Relaxed surfaces of La12AuTa3O28 (P2/m)

Miller indices refer to the conventional cell with roughly a = 7.6 Å, b = 11.2 Å, c = 7.8 Å, beta = 90.1°. A slab's termination, or an adsorbate's site, needn't be the most stable one. Unless it was free, the lattice is the bulk crystal's, which may come from another functional.

A (011) slab (2 Au, 24 La, 56 O and 6 Ta atoms), relaxed in r2SCAN with the first 34 atoms held:
88
Lattice="7.5769 0 0 0.0368 13.6211 0 0 0 28.3926" pbc="T T F"
O 1.399 5.901 12.014
O 2.413 12.701 12.02
La 1.507 1.407 12.434
La 2.296 8.222 12.424
La 3.788 4.607 12.597
Ta 7.577 4.607 12.597
Ta 3.807 11.417 12.597
La 7.595 11.417 12.597
La 5.281 0.991 12.771
La 6.07 7.806 12.761
O 6.177 3.313 13.18
O 5.201 10.134 13.175
O 7.37 0.101 13.355
O 3.992 6.907 13.364
O 1.399 3.605 13.603
O 2.413 10.424 13.595
O 7.104 5.71 14.192
O 4.389 12.526 14.2
O 2.369 0.983 14.736
O 1.417 7.806 14.771
O 3.992 4.513 15.02
O 7.407 11.313 15.021
O 5.208 1.327 15.233
O 6.197 8.109 15.209
La 6.07 3.631 15.649
La 5.318 10.453 15.648
La 0 0 15.784
Au 3.788 0 15.784
Ta 0.018 6.811 15.784
La 3.807 6.811 15.784
La 2.296 3.168 15.919
La 1.544 9.99 15.918
O 2.406 12.294 16.334
O 1.417 5.512 16.358
O 7.269 0.888 8.093
O 2.376 10.319 8.53
O 1.492 3.357 8.567
O 5.344 10.318 8.705
O 3.942 0.194 8.815
O 7.432 6.969 8.83
O 6.142 3.594 8.902
La 6.011 12.906 9.226
Ta 7.532 2.298 9.285
La 3.605 2.413 9.419
La 5.472 5.932 9.378
La 0.194 9.219 9.426
Au 3.857 9.346 9.492
La 1.46 5.485 9.625
La 2.254 12.52 9.571
O 2.404 7.951 9.925
O 1.573 1.173 10.099
O 3.605 4.807 10.142
O 0.173 11.571 10.168
O 5.228 8.18 10.419
O 6.383 1.287 10.588
O 0.453 3.573 11.023
O 3.047 10.246 11.091
O 5.141 12.347 11.534
O 6.133 5.633 11.61
O 3.62 2.36 11.789
O 0.214 9.119 11.795
O 0.189 2.291 16.575
O 3.551 9.12 16.658
O 6.251 5.843 16.831
O 5.296 12.636 16.791
O 3.166 1.056 17.34
O 0.501 8.063 17.317
O 5.089 3.281 17.856
O 6.162 9.938 17.881
O 3.757 6.626 18.229
O 0.247 13.493 18.193
O 2.304 3.472 18.293
La 1.645 5.74 18.758
La 2.374 12.758 18.812
La 0.248 2.217 18.922
La 4.025 8.943 18.994
Ta 7.595 8.976 19.006
La 6.048 12.238 19.012
Ta 3.891 2.287 19.115
La 5.45 5.259 19.174
O 0.567 10.766 19.381
O 3.985 11.196 19.449
O 5.197 0.934 19.477
O 7.518 4.473 19.567
O 1.622 8.144 19.656
O 2.314 1.26 19.804
O 6.202 8.049 19.852
O 4.204 3.64 20.345

A (011) slab (2 Au, 24 La, 56 O and 6 Ta atoms), relaxed in r2SCAN with the first 36 atoms held:
88
Lattice="7.5769 0 0 0.0368 13.6211 0 0 0 27.8486" pbc="T T F"
La 1.544 5.815 11.89
La 2.333 12.63 11.88
La 0.018 2.204 12.053
Ta 3.807 2.204 12.053
Ta 0.037 9.014 12.053
La 3.825 9.014 12.053
La 5.318 5.399 12.227
La 6.107 12.214 12.217
O 5.201 0.92 12.631
O 6.214 7.72 12.636
O 7.407 4.508 12.811
O 4.029 11.314 12.82
O 2.413 1.211 13.051
O 1.436 8.012 13.059
O 7.14 10.117 13.648
O 4.389 3.312 13.656
O 2.406 5.39 14.192
O 1.453 12.214 14.227
O 7.407 2.1 14.477
O 4.029 8.92 14.476
O 5.244 5.734 14.689
O 6.234 12.516 14.665
La 5.318 1.239 15.104
La 6.107 8.038 15.105
La 0.037 4.407 15.24
Au 3.825 4.407 15.24
Ta 0.055 11.218 15.24
La 3.844 11.218 15.24
La 1.544 0.777 15.374
La 2.333 7.576 15.375
O 2.406 3.081 15.79
O 1.453 9.919 15.814
O 0.243 6.715 16.002
O 3.658 13.516 16.003
O 5.244 3.424 16.287
O 6.234 10.222 16.252
O 2.333 0.78 7.954
O 6.195 7.769 7.954
O 5.359 1.264 8.245
O 1.629 7.628 8.166
O 7.52 11.268 8.235
O 3.962 4.552 8.386
O 0.503 5.035 8.381
Au 4 13.492 8.701
La 4.013 6.813 8.844
Ta 7.564 6.817 8.806
La 5.466 10.5 8.789
La 7.599 13.61 8.846
La 6.045 3.586 8.853
La 2.384 2.937 8.981
La 1.644 9.948 9.052
O 2.793 11.996 9.33
O 0.246 2.268 9.621
O 3.802 9.11 9.566
O 5.479 12.595 9.759
O 6.153 5.89 9.936
O 0.467 7.787 10.478
O 3.15 1.217 10.586
O 6.251 10.018 10.999
O 5.329 3.179 11.08
O 3.565 6.728 11.171
O 0.265 13.458 11.199
O 2.502 3.655 11.391
O 1.486 10.239 11.416
O 3.198 5.465 16.796
O 0.538 12.29 16.789
O 6.46 0.949 17.221
O 4.985 7.74 17.211
O 0.264 4.23 17.675
O 3.646 11.057 17.658
O 1.604 1.084 17.761
O 2.293 7.887 17.763
La 2.423 3.472 18.165
La 1.522 10.26 18.191
La 0.269 6.602 18.403
La 3.662 13.42 18.413
Ta 7.599 13.533 18.543
La 6.066 2.993 18.606
Ta 3.913 6.756 18.562
La 5.432 9.818 18.571
O 5.329 5.498 18.912
O 6.153 12.316 18.924
O 4.03 2.025 18.986
O 7.452 8.839 18.951
O 2.379 5.689 19.239
O 1.549 12.485 19.247
O 7.283 1.303 19.753
O 4.216 8.13 19.763

A (110) slab (2 Au, 24 La, 56 O and 6 Ta atoms), relaxed in r2SCAN with the first 34 atoms held:
88
Lattice="7.7481 0 0 -0.036 13.5244 0 0 0 28.1925" pbc="T T F"
La 5.765 5.932 11.99
La 5.788 12.711 11.983
Ta 3.856 2.122 12.156
Au 7.73 2.122 12.156
Ta 3.838 8.885 12.156
Ta 7.712 8.885 12.156
La 1.888 5.058 12.329
La 1.911 11.837 12.322
O 0.291 0.165 12.544
O 3.607 0.195 12.536
O 0.227 6.945 12.532
O 3.579 6.945 12.534
O 5.808 1.801 12.63
O 5.775 8.614 12.556
O 0.291 2.491 14.117
O 3.607 2.487 14.087
O 0.227 9.258 14.096
O 3.579 9.256 14.096
O 5.79 5.666 14.317
O 5.771 12.422 14.31
O 1.922 5.447 14.64
O 1.905 12.201 14.637
La 5.824 3.376 14.816
La 5.765 10.138 14.834
La 0 0 15.294
La 3.874 0 15.294
La -0.018 6.762 15.294
La 3.856 6.762 15.294
La 1.947 3.386 15.754
La 1.888 10.148 15.771
O 5.79 8.077 15.948
O 5.807 1.323 15.951
O 1.941 1.102 16.278
O 1.922 7.859 16.271
O 5.855 3.192 8.113
O 0.181 6.58 8.106
O 5.86 9.956 8.124
O 0.151 13.357 8.122
O 1.912 3.021 8.406
O 1.898 9.786 8.41
La 6.008 0.959 8.533
La 6.011 7.716 8.524
La 0.02 4.362 8.975
La 0.012 11.137 8.977
La 3.912 4.007 9.23
La 3.908 10.765 9.238
La 1.784 0.955 9.43
La 1.784 7.711 9.399
O 5.58 5.701 9.639
O 5.568 12.46 9.645
O 2.064 5.447 10.024
O 2.063 12.209 10.016
O 7.416 1.733 10.226
O 4.107 1.753 10.204
O 4.099 8.514 10.197
O 7.432 8.478 10.24
O 1.908 2.456 11.674
O 7.419 4.083 11.735
O 1.899 9.172 11.742
O 7.448 10.825 11.742
O 4.137 4.033 11.779
O 4.132 10.806 11.785
O 7.355 11.241 16.308
O 4.078 4.327 16.388
O 7.393 4.454 16.354
O 4.066 11.104 16.414
O 4.159 6.634 17.744
O 1.82 11.728 17.677
O 4.148 13.385 17.787
O 1.822 4.874 17.856
Ta 7.648 4.56 18.183
O 7.449 13.361 18.199
La 5.742 1.552 18.275
La 5.763 8.309 18.284
Au 7.674 11.356 18.251
Ta 3.852 4.634 18.423
O 0.245 9.391 18.354
Ta 3.877 11.388 18.419
O 7.503 6.494 18.51
La 2.05 0.705 18.605
O 0.245 2.723 18.617
La 2.072 7.487 18.608
O 3.552 2.692 18.66
O 5.778 4.245 18.724
O 3.561 9.462 18.663
O 5.782 10.982 18.831
O 3.255 5.578 19.882
O 3.116 12.267 19.857

A (001) slab (2 Au, 24 La, 56 O and 6 Ta atoms), relaxed in r2SCAN with the first 40 atoms held:
88
Lattice="7.5769 0 0 0 11.2027 0 0 0 31.6949" pbc="T T F"
O 2.413 1.384 12.252
O 6.197 4.207 12.262
O 6.197 6.996 12.262
O 2.413 9.819 12.252
O 4.389 0 13.945
O 7.407 1.464 13.93
La 1.544 3.063 13.916
O 3.621 4.146 13.931
O 0.51 5.601 13.931
O 3.621 7.057 13.931
La 1.544 8.14 13.916
O 7.407 9.739 13.93
La 5.318 2.529 13.957
La 5.318 8.674 13.957
O 2.406 1.404 15.568
O 6.214 4.205 15.613
O 6.214 6.998 15.613
O 2.406 9.799 15.568
La 0.037 0 15.87
Au 3.825 0 15.87
Ta 0.037 5.601 15.87
La 3.825 5.601 15.87
O 1.436 4.205 16.127
O 1.436 6.998 16.127
O 5.244 1.404 16.172
O 5.244 9.799 16.172
O 3.262 0 17.795
O 0.243 1.464 17.81
La 2.333 2.529 17.784
La 6.107 3.063 17.824
O 4.029 4.146 17.809
O 7.14 5.601 17.81
O 4.029 7.057 17.809
La 6.107 8.14 17.824
La 2.333 8.674 17.784
O 0.243 9.739 17.81
O 5.237 1.384 19.489
O 1.453 4.207 19.478
O 1.453 6.996 19.478
O 5.237 9.819 19.489
O 2.526 1.322 7.848
O 2.526 9.881 7.848
Au 3.975 0 7.904
La 7.467 0 8.225
O 5.437 1.335 8.177
O 5.437 9.867 8.177
O 0.171 1.47 9.958
O 0.171 9.732 9.958
La 2.385 2.362 10.065
La 6.051 3.191 10.087
O 7.003 5.601 10.058
La 6.051 8.012 10.087
La 2.385 8.841 10.065
O 3.189 0 10.221
O 3.983 3.942 10.214
O 3.983 7.26 10.214
O 5.262 1.389 11.717
O 1.411 4.187 11.678
O 1.411 7.016 11.678
O 5.262 9.814 11.717
La 3.686 5.601 11.919
Ta 7.572 5.601 11.887
Ta 3.847 0 11.993
La 7.548 0 12.021
Ta 0.04 5.601 19.673
La 3.91 5.601 19.71
La 0.2 0 19.783
Ta 3.901 0 19.871
O 2.444 1.4 20.035
O 6.22 4.219 20.013
O 6.22 6.984 20.013
O 2.444 9.802 20.035
O 7.485 1.636 21.517
O 7.485 9.567 21.517
La 1.586 3.111 21.633
O 0.506 5.601 21.633
La 1.586 8.092 21.633
O 4.407 0 21.701
La 5.455 2.44 21.701
O 3.728 4.134 21.711
O 3.728 7.069 21.711
La 5.455 8.762 21.701
O 6.074 4.281 23.44
O 6.074 6.921 23.44
Ta 0.061 5.601 23.456
La 4.114 5.601 23.456
O 1.324 4.222 23.798
O 1.324 6.98 23.798

A (100) slab (2 Au, 24 La, 56 O and 6 Ta atoms), relaxed in r2SCAN with the first 35 atoms held:
88
Lattice="7.7481 0 0 0 11.2027 0 0 0 29.9715" pbc="T T F"
La 0 0 12.181
La 3.874 0 12.181
Ta 0 5.601 12.181
Ta 3.874 5.601 12.181
O 1.941 1.464 12.379
O 1.941 9.739 12.379
O 5.811 5.601 12.664
O 0.263 4.205 13.58
O 3.615 4.207 13.581
O 0.263 6.998 13.58
O 3.615 6.996 13.581
La 5.801 3.063 13.697
La 5.801 8.14 13.697
La 1.924 2.529 14.468
La 1.924 8.674 14.468
O 4.141 1.384 14.575
O 7.457 1.404 14.552
O 4.141 9.819 14.575
O 7.457 9.799 14.552
O 1.941 0 15.397
O 5.826 4.146 15.775
O 5.826 7.057 15.775
Au 0.018 0 15.97
Ta 3.892 0 15.97
La 0.018 5.601 15.97
La 3.892 5.601 15.97
O 1.958 4.146 16.164
O 1.958 7.057 16.164
O 5.844 0 16.543
O 0.327 1.404 17.387
O 3.643 1.384 17.365
O 0.327 9.799 17.387
O 3.643 9.819 17.365
La 5.86 2.529 17.471
La 5.86 8.674 17.471
O 2.313 0 7.223
O 5.475 0 8.109
O 5.812 4.18 8.248
O 5.812 7.023 8.248
Au 0.929 0 8.647
Ta 3.734 0 8.554
O 1.929 4.182 8.617
La 3.897 5.601 8.604
La 7.737 5.601 8.573
O 1.929 7.021 8.617
O 3.63 1.415 9.747
O 3.63 9.788 9.747
La 5.859 2.566 9.761
La 5.859 8.636 9.761
O 0.173 1.277 9.921
O 0.173 9.926 9.921
La 1.935 3.107 10.576
La 1.935 8.096 10.576
O 4.137 4.217 10.756
O 7.484 4.21 10.753
O 4.137 6.986 10.756
O 7.484 6.993 10.753
O 1.933 5.601 11.668
O 5.767 1.491 11.906
O 5.767 9.712 11.906
La 1.991 3.068 18.249
O 4.177 4.246 18.215
O 7.517 4.241 18.219
O 4.177 6.957 18.215
O 7.517 6.962 18.219
La 1.991 8.135 18.249
O 1.976 5.601 19.17
O 5.851 1.557 19.655
Ta 0.032 5.601 19.688
Ta 3.931 5.601 19.695
O 5.851 9.646 19.655
La 0.037 0 20.007
La 3.922 0 20.024
O 1.979 1.453 20.01
O 1.979 9.75 20.01
O 5.85 5.601 20.261
O 0.363 4.127 20.928
O 3.588 4.124 20.923
O 0.363 7.076 20.928
O 3.588 7.079 20.923
La 5.853 2.955 21.38
La 5.853 8.248 21.38
La 1.976 2.606 21.931
La 1.976 8.596 21.931
O 4.04 1.546 21.981
O 7.664 1.546 21.978
O 4.04 9.657 21.981
O 7.664 9.657 21.978
